Relaxed structures from a DFT study of interstitial F in amorphous In-Ga-Zn oxide (In:Ga:Zn = 5:1:3)

They can include metastable forms and reference structures, such as a clean host or a free molecule. Learned potentials proposed many of the starting structures, and made any amorphous part.

A periodic cell (FGa8In40O96Zn24, charge -1), relaxed in r2SCAN:
169
Lattice="12.9606 0 0 0 12.9606 0 0 0 12.9606" pbc="T T T"
O 10.479 2.202 0.128
In 11.475 0.295 0.43
O 1.979 4.923 0.426
In 2.246 7.069 0.411
Zn 7.973 11.768 0.398
In 6.527 4.067 0.485
O 4.581 10.243 0.616
Zn 11.251 3.865 0.82
O 4.689 5.13 0.842
O 6.694 7.61 0.838
O 8.934 9.966 0.805
O 0.461 0.914 0.857
Ga 3.551 3.614 0.905
O 10.59 5.738 1.161
Zn 1.038 11.878 1.173
O 6.405 12.779 1.176
O 2.925 12.408 1.321
O 9.772 12.402 1.295
O 5.271 2.565 1.436
O 11.619 9.096 1.561
O 0.642 6.933 1.816
Zn 3.031 9.677 1.752
Ga 10.369 10.587 1.919
Zn 11.639 7.166 2.062
O 3.473 7.646 2.092
Zn 5.461 11.281 2.144
O 12.542 3.45 2.25
In 1.006 4.917 2.31
O 7.268 4.957 2.277
In 5.348 6.425 2.338
In 7.908 8.699 2.258
Zn 1.038 1.84 2.42
O 2.5 3.288 2.442
Zn 9.175 5.537 2.519
Zn 9.41 0.784 2.649
O 1.438 10.536 2.615
O 11.861 11.413 2.773
In 6.033 1.197 2.885
O 6.689 10.111 3.119
O 11.182 1.319 3.253
O 8.015 1.898 3.291
O 4.009 10.498 3.341
F 3.879 1.161 3.442
O 9.393 9.979 3.386
O 8.825 7.202 3.462
In 12.784 9.564 3.521
In 2.728 12.174 3.569
Ga 11.528 3.014 3.785
Zn 7.359 3.717 3.769
O 6.079 7.602 3.834
O 1.085 0.623 3.909
O 10.166 4.263 3.862
In 2.489 7.196 3.882
O 4.12 5.509 4.017
O 11.606 7.705 3.978
O 6.03 12.438 4.003
In 3.872 3.381 4.107
O 1.159 5.619 4.229
O 9.405 12.606 4.381
O 5.794 2.735 4.509
In 7.872 11.182 4.54
In 11.508 12.488 4.474
In 5.18 9.371 4.625
O 1.068 8.385 4.838
In 9.962 8.609 4.904
Zn 8.414 1.083 5.225
In 7.495 6.94 5.237
O 12.64 2.978 5.252
O 11.518 10.17 5.326
O 2.374 3.022 5.439
O 7.563 4.806 5.391
O 3.708 8.064 5.423
Ga 0.825 1.515 5.526
O 7.968 9.157 5.514
Zn 12.605 7.114 5.568
O 3.207 12.399 5.588
In 9.668 4.659 5.822
In 1.063 4.556 6.011
In 5.246 12.579 5.984
In 4.4 6.099 6.145
O 12.408 0.24 6.165
O 7.408 12.648 6.188
O 9.442 6.83 6.287
O 8.672 2.557 6.358
O 5.506 10.455 6.434
O 12.131 5.465 6.454
In 6.491 3.156 6.703
O 1.205 10.551 6.655
O 4.64 4.145 6.794
O 2.339 6.237 6.827
O 6.126 7.026 6.809
In 2.071 8.578 6.791
Ga 12.433 10.043 6.93
O 5.161 1.412 7.141
Zn 3.487 2.526 7.121
O 1.75 1.397 7.157
Zn 7.233 9.658 7.234
O 12.87 8.265 7.387
In 1.988 12.272 7.359
O 8.771 10.648 7.777
O 9.915 4.427 7.852
Zn 11.646 0.015 7.964
Zn 8.076 12.418 7.978
O 1.108 4.102 8.225
O 11.6 10.979 8.258
In 9.285 2.441 8.439
In 11.979 4.541 8.36
In 9.56 6.534 8.438
O 3.107 9.024 8.514
O 3.698 12.103 8.474
O 9.752 0.381 8.633
O 7.174 2.867 8.727
In 4.732 10.339 8.681
O 11.817 2.516 8.907
In 2.373 5.733 8.877
In 6.221 7.129 8.911
O 10.413 8.369 8.868
O 6.414 9.16 8.901
Ga 10.06 10.148 8.896
O 0.473 12.923 8.946
O 6.437 12.244 9.043
In 1.105 2.027 9.081
In 4.88 0.697 9.204
O 4.379 6.266 9.198
O 3.363 2.187 9.253
O 7.828 5.883 9.325
In 12.377 7.977 9.591
O 11.259 5.995 9.685
O 1.309 7.184 9.868
In 7.419 4.039 10.448
O 9.399 2.92 10.526
O 0.418 9.803 10.5
Zn 9.826 12.568 10.516
In 2.397 8.872 10.559
O 10.031 10.641 10.662
In 0.15 11.876 10.726
Zn 3.834 3.228 10.79
O 2.716 4.867 10.772
O 4.101 10.151 10.842
Zn 6.77 11.939 10.899
In 11.478 2.549 11.032
O 0.719 2.51 11.102
Ga 4.439 5.967 11.053
O 11.509 0.382 11.215
O 5.411 4.383 11.201
O 6.118 7.217 11.157
O 5.08 0.095 11.359
O 1.973 12.552 11.493
Zn 1.062 4.367 11.734
O 12.097 7.681 11.733
O 8.347 12.891 11.712
O 9.136 7.606 11.826
Zn 8.93 9.554 11.811
In 10.719 6.194 11.89
O 3.646 7.44 11.864
O 7.066 10.312 11.88
O 11.99 4.452 12.005
Zn 8.781 1.785 12.125
In 5.421 8.993 12.135
O 7.024 2.486 12.185
O 8.019 5.079 12.287
Ga 7.552 6.844 12.274
In 3.676 11.743 12.332
Zn 1.755 1.304 12.354
O 3.346 2.412 12.501
In 12.722 9.335 12.713
Zn 5.632 1.229 12.837
O 12.557 11.411 12.846
O 1.831 9.098 12.898

A periodic cell (FGa8In40O96Zn24, charge -1), relaxed in HSE06:
169
Lattice="12.9606 0 0 0 12.9606 0 0 0 12.9606" pbc="T T T"
O 10.502 2.203 0.103
In 11.483 0.295 0.383
O 1.995 4.929 0.427
In 2.257 7.069 0.43
Zn 8.003 11.785 0.399
In 6.526 4.063 0.491
O 4.581 10.229 0.601
Zn 11.264 3.872 0.81
O 8.939 9.986 0.809
O 0.452 0.908 0.863
Ga 3.56 3.61 0.907
O 4.705 5.117 0.878
O 6.712 7.603 0.863
O 10.586 5.742 1.156
Zn 1.025 11.872 1.189
O 6.421 12.769 1.183
O 2.921 12.362 1.32
O 9.812 12.417 1.299
O 5.281 2.549 1.421
O 11.631 9.112 1.556
O 0.628 6.901 1.786
Zn 3.029 9.686 1.756
Ga 10.382 10.594 1.925
Zn 11.648 7.176 2.055
O 3.462 7.635 2.113
Zn 5.467 11.268 2.136
In 7.915 8.718 2.25
O 12.541 3.465 2.263
In 1.018 4.912 2.301
O 7.274 4.945 2.272
In 5.358 6.429 2.349
Zn 1.025 1.841 2.426
O 2.508 3.289 2.44
Zn 9.172 5.548 2.524
O 1.432 10.534 2.641
Zn 9.424 0.797 2.659
O 11.86 11.403 2.812
In 6.023 1.19 2.879
O 6.691 10.101 3.132
O 11.17 1.345 3.308
O 7.996 1.891 3.29
O 4.014 10.503 3.338
F 3.876 1.14 3.415
O 9.391 9.983 3.38
O 8.808 7.221 3.457
In 12.783 9.567 3.541
In 2.726 12.167 3.574
Ga 11.539 3.04 3.809
Zn 7.314 3.711 3.764
O 1.107 0.633 3.917
O 10.168 4.273 3.891
In 2.511 7.183 3.908
O 6.06 7.601 3.854
O 4.144 5.504 4.038
O 11.606 7.716 3.979
O 6.042 12.444 4.003
In 3.858 3.387 4.104
O 1.214 5.596 4.211
O 9.39 12.602 4.377
O 5.763 2.724 4.504
In 7.869 11.176 4.537
In 11.479 12.497 4.48
In 5.165 9.371 4.62
O 1.075 8.372 4.835
In 9.957 8.608 4.883
Zn 8.371 1.077 5.21
In 7.49 6.958 5.239
O 12.67 2.995 5.253
O 11.513 10.147 5.335
O 7.522 4.82 5.375
O 3.708 8.066 5.435
Ga 0.812 1.512 5.53
O 2.401 3.033 5.462
O 7.991 9.161 5.522
Zn 12.602 7.131 5.579
O 3.219 12.384 5.584
In 9.582 4.636 5.818
In 1.097 4.566 6.01
In 5.251 12.572 5.972
O 12.386 0.249 6.152
In 4.416 6.091 6.152
O 7.406 12.621 6.183
O 9.432 6.804 6.281
O 8.611 2.555 6.362
O 5.497 10.451 6.416
O 12.209 5.486 6.478
In 6.468 3.144 6.72
O 1.205 10.56 6.654
O 4.656 4.151 6.829
O 2.367 6.236 6.83
O 6.131 7.015 6.815
In 2.065 8.583 6.783
Ga 12.436 10.049 6.931
O 5.163 1.392 7.147
Zn 3.494 2.523 7.132
O 1.741 1.384 7.151
Zn 7.216 9.677 7.233
In 1.999 12.273 7.347
O 12.884 8.284 7.394
O 9.942 4.41 7.818
O 8.743 10.644 7.825
Zn 11.65 0.016 7.964
Zn 8.073 12.425 7.979
O 1.13 4.104 8.228
O 11.584 10.98 8.243
In 12 4.544 8.341
In 9.264 2.458 8.439
In 9.577 6.52 8.423
O 3.068 9.019 8.516
O 3.691 12.072 8.472
O 9.747 0.411 8.625
O 7.185 2.913 8.731
In 4.691 10.304 8.673
O 10.422 8.358 8.85
O 11.846 2.539 8.913
In 2.374 5.747 8.873
In 6.226 7.122 8.912
O 6.367 9.149 8.883
Ga 10.062 10.133 8.894
O 0.483 12.922 8.945
In 1.103 2.029 9.073
O 6.442 12.28 9.058
In 4.854 0.661 9.206
O 4.377 6.292 9.201
O 3.365 2.158 9.261
O 7.843 5.902 9.318
In 12.378 7.976 9.581
O 11.264 5.988 9.665
O 1.299 7.181 9.869
O 9.409 2.936 10.512
In 7.41 4.061 10.453
O 0.424 9.809 10.499
Zn 9.836 12.561 10.504
In 2.381 8.859 10.566
O 10.02 10.634 10.652
In 0.176 11.876 10.722
Zn 3.826 3.232 10.787
O 2.719 4.875 10.755
O 4.075 10.137 10.839
Zn 6.775 11.939 10.904
In 11.485 2.56 11.017
Ga 4.43 5.971 11.045
O 0.717 2.509 11.094
O 11.523 0.381 11.193
O 5.404 4.394 11.193
O 6.119 7.232 11.166
O 5.069 0.079 11.372
O 1.977 12.546 11.503
Zn 1.078 4.36 11.735
O 12.068 7.715 11.708
O 8.363 12.896 11.712
O 9.137 7.589 11.847
Zn 8.928 9.545 11.814
In 10.734 6.207 11.886
O 3.639 7.432 11.872
O 7.062 10.3 11.869
O 11.987 4.463 11.994
Zn 8.79 1.801 12.096
In 5.414 9.004 12.108
O 7.032 2.499 12.184
O 7.983 5.081 12.283
Ga 7.545 6.847 12.288
In 3.672 11.733 12.334
Zn 1.749 1.303 12.351
O 3.325 2.429 12.5
In 12.723 9.338 12.707
Zn 5.672 1.212 12.833
O 12.561 11.408 12.838
O 1.816 9.076 12.897

A periodic cell (Ga8In40O96Zn24), relaxed in r2SCAN:
168
Lattice="12.9606 0 0 0 12.9606 0 0 0 12.9606" pbc="T T T"
O 10.535 2.178 0.107
In 11.503 0.264 0.421
In 6.553 4.041 0.444
O 2.045 4.81 0.442
In 2.279 6.969 0.371
Zn 8.008 11.721 0.399
O 4.609 10.23 0.65
Zn 11.333 3.84 0.79
O 6.709 7.64 0.839
O 8.919 9.918 0.836
O 0.494 0.879 0.852
Ga 3.615 3.536 0.922
O 4.734 5.074 0.871
O 10.604 5.681 1.107
Zn 1.075 11.858 1.188
O 6.475 12.728 1.196
O 5.311 2.481 1.346
O 9.825 12.33 1.302
O 2.968 12.416 1.357
O 11.648 9.036 1.554
O 0.644 6.828 1.716
Zn 3.037 9.564 1.712
Ga 10.4 10.508 1.92
Zn 11.674 7.087 1.995
O 3.491 7.547 2.053
O 12.627 3.426 2.224
Zn 5.412 11.278 2.207
In 1.105 4.874 2.33
O 7.301 4.903 2.253
In 5.414 6.441 2.29
Zn 1.145 1.804 2.391
In 7.827 8.773 2.373
O 2.663 3.201 2.521
Zn 9.201 5.494 2.46
O 1.466 10.47 2.574
Zn 9.463 0.681 2.664
In 6.065 1.183 2.804
O 11.904 11.327 2.781
O 11.243 1.279 3.171
O 8.036 1.78 3.288
O 8.844 7.139 3.425
O 9.472 9.856 3.417
O 3.986 10.238 3.35
O 6.791 10.413 3.36
In 12.83 9.471 3.507
In 2.821 12.032 3.577
Ga 11.595 2.97 3.736
Zn 7.371 3.645 3.72
O 6.215 7.742 3.694
O 4.949 12.744 3.744
O 10.182 4.166 3.817
O 1.201 0.58 3.872
In 2.66 7.209 3.94
O 11.725 7.544 3.925
O 4.336 5.658 4.098
O 1.436 5.53 4.226
In 3.946 3.623 4.265
O 5.761 2.66 4.393
In 11.686 12.515 4.405
O 9.573 12.572 4.48
In 5.266 9.381 4.69
O 1.152 8.325 4.843
In 8.253 10.996 4.817
In 10.055 8.373 4.856
Zn 8.481 1.051 5.176
O 12.71 2.912 5.2
In 7.5 6.845 5.169
O 11.542 9.971 5.302
O 2.42 2.949 5.436
O 7.554 4.72 5.352
Ga 0.945 1.473 5.499
O 3.81 8.065 5.534
O 8.041 8.979 5.548
Zn 12.695 7.074 5.585
O 3.085 12.314 5.638
In 9.676 4.554 5.774
In 5.13 12.561 5.903
O 7.284 12.624 5.908
In 1.103 4.497 6.01
O 12.528 0.179 6.147
O 9.477 6.691 6.214
O 8.67 2.496 6.342
O 12.197 5.41 6.418
In 4.441 6.144 6.354
O 5.528 10.475 6.476
O 4.652 4.086 6.601
In 6.521 3.099 6.681
O 1.194 10.482 6.719
O 6.241 7.019 6.83
In 2.102 8.562 6.825
O 2.358 6.213 6.862
Ga 12.421 9.953 6.915
O 5.19 1.37 7.107
Zn 3.512 2.473 7.144
O 1.787 1.37 7.183
Zn 7.226 9.556 7.222
O 12.9 8.189 7.399
In 1.933 12.226 7.419
O 8.769 10.717 7.459
O 9.947 4.374 7.806
Zn 8 12.449 7.808
Zn 11.649 12.93 7.911
O 1.129 4.083 8.231
O 11.558 10.946 8.181
In 11.999 4.525 8.345
In 9.315 2.413 8.429
In 9.574 6.494 8.368
O 9.719 0.342 8.538
O 3.695 12.077 8.489
O 3.159 8.957 8.551
O 7.195 2.852 8.699
O 10.374 8.375 8.713
Ga 9.965 10.152 8.713
In 4.743 10.322 8.698
O 11.832 2.494 8.891
In 2.34 5.745 8.915
O 6.459 9.164 8.915
In 6.286 7.127 8.955
O 6.487 12.25 8.998
O 0.451 12.899 8.95
In 1.111 2.01 9.07
O 4.432 6.19 9.109
In 4.896 0.662 9.195
O 3.409 2.177 9.24
O 7.868 5.846 9.305
O 11.256 6.001 9.638
In 12.343 7.995 9.569
O 1.28 7.178 9.916
In 7.457 4.015 10.432
Zn 9.816 12.549 10.449
O 9.428 2.897 10.507
O 0.424 9.798 10.487
O 9.822 10.618 10.475
In 2.401 8.86 10.581
In 0.175 11.863 10.744
Zn 3.862 3.201 10.795
O 2.747 4.852 10.771
O 4.119 10.13 10.863
Zn 6.84 11.904 10.853
In 11.504 2.514 11.017
Ga 4.472 5.935 11.003
O 0.739 2.462 11.091
O 11.498 0.33 11.194
O 5.444 4.361 11.186
O 6.14 7.196 11.154
O 5.131 0.047 11.336
O 2.009 12.511 11.502
Zn 1.101 4.306 11.747
O 12.013 7.728 11.683
O 8.382 12.867 11.719
O 3.675 7.393 11.834
O 9.142 7.592 11.791
Zn 8.921 9.528 11.79
In 10.72 6.166 11.853
O 7.069 10.3 11.882
O 12.029 4.437 11.959
Zn 8.835 1.757 12.114
O 7.082 2.469 12.146
In 5.439 8.977 12.15
Zn 1.781 1.269 12.346
O 8.04 5.075 12.275
Ga 7.576 6.842 12.29
In 3.72 11.732 12.353
O 3.351 2.381 12.483
In 12.757 9.297 12.716
Zn 5.748 1.158 12.786
O 12.585 11.377 12.85
O 1.859 9.02 12.876
